Relaxed structures: P-43m Cu3NbSe4(100) on Pnma Nd2S3(100)

4 cells of Cu3NbSe4(100) on 2 of Nd2S3(100), with [01-1] along [010]; the film is strained by +1.7% and −1.8% in the plane and +0.2% along its normal. The learned potential PET-MAD placed the film on the substrate, for up to three pairs of terminations. DFT then relaxed up to 6 Å on each side of the interface, with the rest of the substrate held and the rest of the film rigid, and the same atoms of each slab alone.

The interface (48 Cu, 16 Nb, 48 Nd, 72 S and 64 Se atoms), relaxed in r2SCAN+rVV10:
248
Lattice="8.0874 0 0 0 15.6202 0 0 0 60.48" pbc="T T F"
S 1.01 9.931 7.582
S 5.054 9.931 7.582
S 3.029 14.542 8.094
S 7.073 14.542 8.094
S 1.015 3.227 8.444
S 5.059 3.227 8.444
Nd 1.007 12.523 8.596
Nd 5.051 12.523 8.596
Nd 3.033 8.676 9.098
Nd 7.077 8.676 9.098
Nd 1.01 0.671 9.404
Nd 5.053 0.671 9.404
S 1.01 6.68 9.73
S 5.053 6.68 9.73
Nd 3.034 4.405 9.971
Nd 7.078 4.405 9.971
S 3.034 11.309 10.218
S 7.078 11.309 10.218
S 3.031 1.632 11.163
S 7.075 1.632 11.163
S 1.013 13.93 11.299
S 5.057 13.93 11.299
S 3.032 8.778 12.109
S 7.076 8.778 12.109
S 1.012 4.423 12.304
S 5.055 4.423 12.304
Nd 1.011 10.986 12.352
Nd 5.054 10.986 12.352
Nd 3.033 14.932 13.017
Nd 7.077 14.932 13.017
Nd 1.011 7.121 13.292
Nd 5.055 7.121 13.292
Nd 3.033 3.189 13.972
Nd 7.077 3.189 13.972
S 3.033 12.198 13.961
S 7.077 12.198 13.961
S 1.011 1.05 14.106
S 5.055 1.05 14.106
S 3.033 6.103 14.983
S 7.077 6.103 14.983
S 1.011 9.517 15.121
S 5.055 9.517 15.121
S 3.033 14.57 15.998
S 7.077 14.57 15.998
S 1.011 3.422 16.143
S 5.055 3.422 16.143
Nd 1.011 12.431 16.132
Nd 5.055 12.431 16.132
Nd 3.033 8.499 16.812
Nd 7.077 8.499 16.812
Nd 1.011 0.689 17.031
Nd 5.055 0.689 17.031
Nd 3.033 4.621 17.711
Nd 7.077 4.621 17.711
S 3.033 11.232 17.7
S 7.077 11.232 17.7
S 1.011 6.76 17.845
S 5.055 6.76 17.845
S 3.033 1.707 18.722
S 7.077 1.707 18.722
S 1.011 13.913 18.86
S 5.055 13.913 18.86
S 3.033 8.86 19.737
S 7.077 8.86 19.737
S 1.011 4.388 19.882
S 5.055 4.388 19.882
Nd 1.011 10.999 19.871
Nd 5.055 10.999 19.871
Nd 3.033 14.931 20.551
Nd 7.077 14.931 20.551
Nd 1.011 7.121 20.77
Nd 5.055 7.121 20.77
Nd 3.033 3.189 21.45
Nd 7.077 3.189 21.45
S 3.033 12.198 21.439
S 7.077 12.198 21.439
S 1.011 1.05 21.584
S 5.055 1.05 21.584
S 3.033 6.103 22.461
S 7.077 6.103 22.461
S 1.011 9.517 22.599
S 5.055 9.517 22.599
S 3.033 14.57 23.476
S 7.077 14.57 23.476
S 1.011 3.422 23.621
S 5.055 3.422 23.621
Nd 1.011 12.431 23.61
Nd 5.055 12.431 23.61
Nd 3.033 8.499 24.29
Nd 7.077 8.499 24.29
Nd 1.011 0.694 24.485
Nd 5.054 0.691 24.489
Nd 3.037 4.592 25.213
Nd 7.071 4.593 25.213
S 3.041 11.183 25.24
S 7.068 11.183 25.239
S 1.011 6.811 25.338
S 5.054 6.83 25.437
S 3.034 1.688 26.146
S 7.075 1.688 26.146
S 1.011 13.932 26.27
S 5.054 13.896 26.318
S 1.01 4.261 27.254
S 5.053 4.294 27.328
Nd 1.009 11.205 27.469
Nd 5.052 11.226 27.585
S 3.048 8.985 27.746
S 7.056 8.985 27.746
Nd 3.021 14.943 27.982
Nd 7.088 14.943 27.981
Nd 1.008 6.99 28.162
Nd 5.051 6.966 28.376
Nd 3.032 3.026 28.91
Nd 7.078 3.027 28.909
S 5.056 0.984 29.03
S 1.012 1.022 29.094
S 2.947 12.418 29.101
S 7.156 12.417 29.099
S 2.962 5.707 29.689
S 7.141 5.708 29.688
Cu 1.006 12.659 30.431
Cu 1.007 5.249 30.739
Se 1 3.126 31.916
Se 5.043 3.113 31.886
Se 1.001 14.675 31.896
Se 1.002 10.739 31.978
Se 5.045 10.841 31.952
Se 5.043 14.645 31.996
Se 5.046 6.854 32.146
Se 1.003 7.12 32.302
Nb 5.043 1.057 33.276
Cu 3.063 3.075 33.327
Cu 7.024 3.076 33.326
Cu 7.037 10.85 33.339
Cu 3.052 10.85 33.339
Cu 3.031 14.707 33.334
Cu 7.056 14.707 33.332
Nb 5.045 8.91 33.413
Nb 1.001 12.74 33.379
Nb 1.001 5.03 33.518
Cu 3.079 6.927 33.559
Cu 7.013 6.929 33.558
Se 3.056 1.084 34.721
Se 7.031 1.085 34.72
Se 2.991 12.787 34.803
Se 7.097 12.787 34.802
Se 3.015 4.926 34.896
Se 7.073 4.927 34.895
Se 3.051 8.949 34.868
Se 7.039 8.95 34.868
Cu 5.044 1.08 36.16
Cu 5.045 8.901 36.224
Cu 1 12.791 36.201
Cu 1 4.961 36.258
Se 0.997 2.991 37.606
Se 5.047 3.063 37.606
Se 5.041 6.896 37.606
Se 1.003 6.968 37.606
Se 0.997 10.801 37.606
Se 5.047 10.873 37.606
Se 5.041 14.706 37.606
Se 1.003 14.778 37.606
Nb 5.044 1.073 39.03
Cu 3.024 3.026 38.991
Cu 7.064 3.026 38.994
Nb 1.001 4.978 39.03
Cu 3.02 6.931 38.994
Cu 7.067 6.931 38.991
Nb 5.044 8.883 39.03
Cu 3.024 10.836 38.991
Cu 7.064 10.836 38.994
Nb 1.001 12.788 39.03
Cu 3.02 14.741 38.994
Cu 7.067 14.741 38.991
Se 3.041 1.073 40.44
Se 7.046 1.074 40.442
Se 3.003 4.979 40.442
Se 7.085 4.978 40.44
Se 3.041 8.883 40.44
Se 7.046 8.884 40.442
Se 3.003 12.789 40.442
Se 7.085 12.789 40.44
Cu 5.043 1.075 41.84
Cu 0.999 4.979 41.84
Cu 5.043 8.885 41.84
Cu 0.999 12.79 41.84
Se 0.997 2.991 43.24
Se 5.047 3.063 43.241
Se 5.041 6.896 43.24
Se 1.003 6.968 43.241
Se 0.997 10.801 43.24
Se 5.047 10.873 43.241
Se 5.041 14.706 43.24
Se 1.003 14.778 43.241
Cu 3.024 3.026 44.625
Cu 7.064 3.026 44.628
Cu 3.02 6.931 44.628
Cu 7.067 6.931 44.625
Cu 3.024 10.836 44.625
Cu 7.064 10.836 44.628
Cu 3.02 14.741 44.628
Cu 7.067 14.741 44.625
Nb 5.044 1.073 44.664
Nb 1.001 4.978 44.664
Nb 5.044 8.883 44.664
Nb 1.001 12.788 44.664
Se 3.041 1.073 46.075
Se 7.046 1.074 46.076
Se 3.003 4.979 46.076
Se 7.085 4.978 46.075
Se 3.041 8.883 46.075
Se 7.046 8.884 46.076
Se 3.003 12.789 46.076
Se 7.085 12.789 46.075
Cu 5.043 1.075 47.474
Cu 0.999 4.979 47.474
Cu 5.043 8.885 47.474
Cu 0.999 12.79 47.474
Se 5.04 3.07 48.832
Se 5.044 6.886 48.83
Se 5.04 10.88 48.832
Se 5.044 14.696 48.83
Se 0.998 2.998 48.898
Se 1 6.957 48.898
Se 0.998 10.808 48.898
Se 1 14.767 48.898
Nb 5.043 1.072 50.222
Cu 3.045 3.07 50.232
Cu 7.036 3.071 50.232
Cu 3.048 6.882 50.231
Cu 7.04 6.888 50.231
Nb 5.043 8.882 50.222
Cu 3.045 10.88 50.232
Cu 7.036 10.881 50.232
Cu 3.048 14.692 50.231
Cu 7.04 14.698 50.231
Nb 0.999 4.977 50.363
Nb 0.999 12.787 50.363
Se 3.011 1.071 51.662
Se 7.074 1.072 51.668
Se 3.023 4.975 51.693
Se 7.062 4.98 51.689
Se 3.011 8.882 51.662
Se 7.074 8.882 51.668
Se 3.023 12.785 51.693
Se 7.062 12.79 51.689
Cu 5.041 1.07 52.802
Cu 5.041 8.88 52.802

The strained slab of P-43m Cu3NbSe4(100) alone (48 Cu, 16 Nb and 64 Se atoms), relaxed in r2SCAN+rVV10:
128
Lattice="8.0874 0 0 0 15.6202 0 0 0 35.84" pbc="T T F"
Cu 0.986 4.955 6.963
Cu 0.985 12.767 6.963
Se 0.995 2.933 8.089
Se 5.041 3.063 8.065
Se 5.04 6.843 8.066
Se 0.995 6.975 8.091
Se 0.995 10.744 8.089
Se 5.041 10.874 8.065
Se 5.04 14.652 8.068
Se 0.995 14.786 8.093
Nb 5.04 1.048 9.403
Nb 5.04 8.858 9.402
Cu 3.065 3.038 9.46
Cu 7.016 3.037 9.461
Cu 3.066 6.869 9.462
Cu 7.016 6.869 9.462
Cu 3.065 10.848 9.46
Cu 7.016 10.847 9.461
Cu 3.066 14.679 9.464
Cu 7.016 14.679 9.464
Nb 0.996 4.953 9.552
Nb 0.996 12.763 9.553
Se 3.045 1.049 10.859
Se 7.033 1.049 10.861
Se 3.006 4.953 10.935
Se 7.074 4.953 10.935
Se 3.045 8.859 10.858
Se 7.033 8.858 10.859
Se 3.006 12.762 10.935
Se 7.074 12.762 10.935
Cu 5.038 1.049 12.257
Cu 0.995 4.953 12.307
Cu 5.039 8.858 12.257
Cu 0.995 12.763 12.308
Se 0.993 2.964 13.677
Se 5.043 3.036 13.678
Se 0.999 6.941 13.678
Se 5.036 6.869 13.677
Se 0.993 10.774 13.677
Se 5.043 10.846 13.678
Se 5.036 14.679 13.677
Se 0.999 14.751 13.678
Nb 5.04 1.046 15.101
Cu 3.019 2.999 15.062
Cu 7.06 2.999 15.065
Nb 0.996 4.951 15.101
Cu 3.016 6.904 15.065
Cu 7.063 6.904 15.062
Nb 5.04 8.856 15.101
Cu 3.019 10.809 15.062
Cu 7.06 10.809 15.065
Nb 0.996 12.761 15.101
Cu 3.016 14.714 15.065
Cu 7.063 14.714 15.062
Se 3.037 1.046 16.512
Se 7.042 1.047 16.513
Se 2.998 4.952 16.513
Se 7.08 4.951 16.512
Se 3.037 8.856 16.512
Se 7.042 8.857 16.513
Se 2.998 12.762 16.513
Se 7.08 12.761 16.512
Cu 5.038 1.047 17.911
Cu 0.995 4.952 17.911
Cu 5.038 8.857 17.911
Cu 0.995 12.762 17.911
Se 0.993 2.964 19.311
Se 5.043 3.036 19.312
Se 0.999 6.941 19.312
Se 5.036 6.869 19.311
Se 0.993 10.774 19.311
Se 5.043 10.846 19.312
Se 5.036 14.679 19.311
Se 0.999 14.751 19.312
Nb 5.04 1.046 20.736
Cu 3.019 2.999 20.697
Cu 7.06 2.999 20.699
Nb 0.996 4.951 20.736
Cu 3.016 6.904 20.699
Cu 7.063 6.904 20.697
Nb 5.04 8.856 20.736
Cu 3.019 10.809 20.697
Cu 7.06 10.809 20.699
Nb 0.996 12.761 20.736
Cu 3.016 14.714 20.699
Cu 7.063 14.714 20.697
Se 3.037 1.046 22.146
Se 7.042 1.047 22.148
Se 2.998 4.952 22.148
Se 7.08 4.951 22.146
Se 3.037 8.856 22.146
Se 7.042 8.857 22.148
Se 2.998 12.762 22.148
Se 7.08 12.761 22.146
Cu 5.038 1.047 23.546
Cu 0.995 4.952 23.546
Cu 5.038 8.857 23.546
Cu 0.995 12.762 23.546
Se 5.035 3.042 24.903
Se 5.039 6.859 24.902
Se 5.035 10.852 24.903
Se 5.039 14.669 24.902
Se 0.993 2.971 24.969
Se 0.995 6.93 24.969
Se 0.993 10.781 24.969
Se 0.995 14.74 24.969
Nb 5.038 1.045 26.293
Cu 3.041 3.043 26.304
Cu 7.031 3.044 26.304
Cu 3.044 6.855 26.303
Cu 7.036 6.861 26.302
Nb 5.038 8.855 26.293
Cu 3.041 10.853 26.304
Cu 7.031 10.854 26.304
Cu 3.044 14.665 26.303
Cu 7.036 14.671 26.302
Nb 0.994 4.95 26.435
Nb 0.994 12.76 26.435
Se 3.007 1.044 27.734
Se 7.069 1.045 27.74
Se 3.007 8.854 27.734
Se 7.069 8.855 27.74
Se 3.018 4.948 27.765
Se 7.058 4.952 27.76
Se 3.018 12.758 27.765
Se 7.058 12.763 27.76
Cu 5.037 1.042 28.874
Cu 5.037 8.853 28.874
